Relaxed surfaces of SnGe7P16 (Pm)

Miller indices refer to the conventional cell with roughly a = 14.8 Å, b = 3.5 Å, c = 10.6 Å, beta = 89.3°. A slab's termination, or an adsorbate's site, needn't be the most stable one. Unless it was free, the lattice is the bulk crystal's, which may come from another functional.

A (100) slab (7 Ge, 16 P and 1 Sn atoms), relaxed in r2SCAN with the first 8 atoms held:
24
Lattice="3.5213 0 0 0 10.5777 0 0 0 27.445" pbc="T T F"
Ge 1.761 9.428 11.457
P 0 0.224 12.08
P 0 6.381 12.264
P 1.761 7.628 12.992
P 0 3.225 14.629
P 1.761 0.029 15.478
P 1.761 4.398 15.473
Ge 0 1.39 16.106
P 1.761 2.07 7.156
P 0 5.312 7.848
P 0 0.952 8.061
Ge 1.761 3.973 8.522
P 1.761 8.683 9.251
Sn 0 7.004 9.733
Ge 0 1.774 10.332
P 1.761 3.236 10.738
P 0 7.536 16.651
Ge 1.761 8.97 17.147
Ge 1.761 3.695 17.778
P 0 2.261 18.274
Ge 0 6.673 18.822
P 1.761 9.68 19.445
P 1.761 5.319 19.462
P 0 8.513 20.289
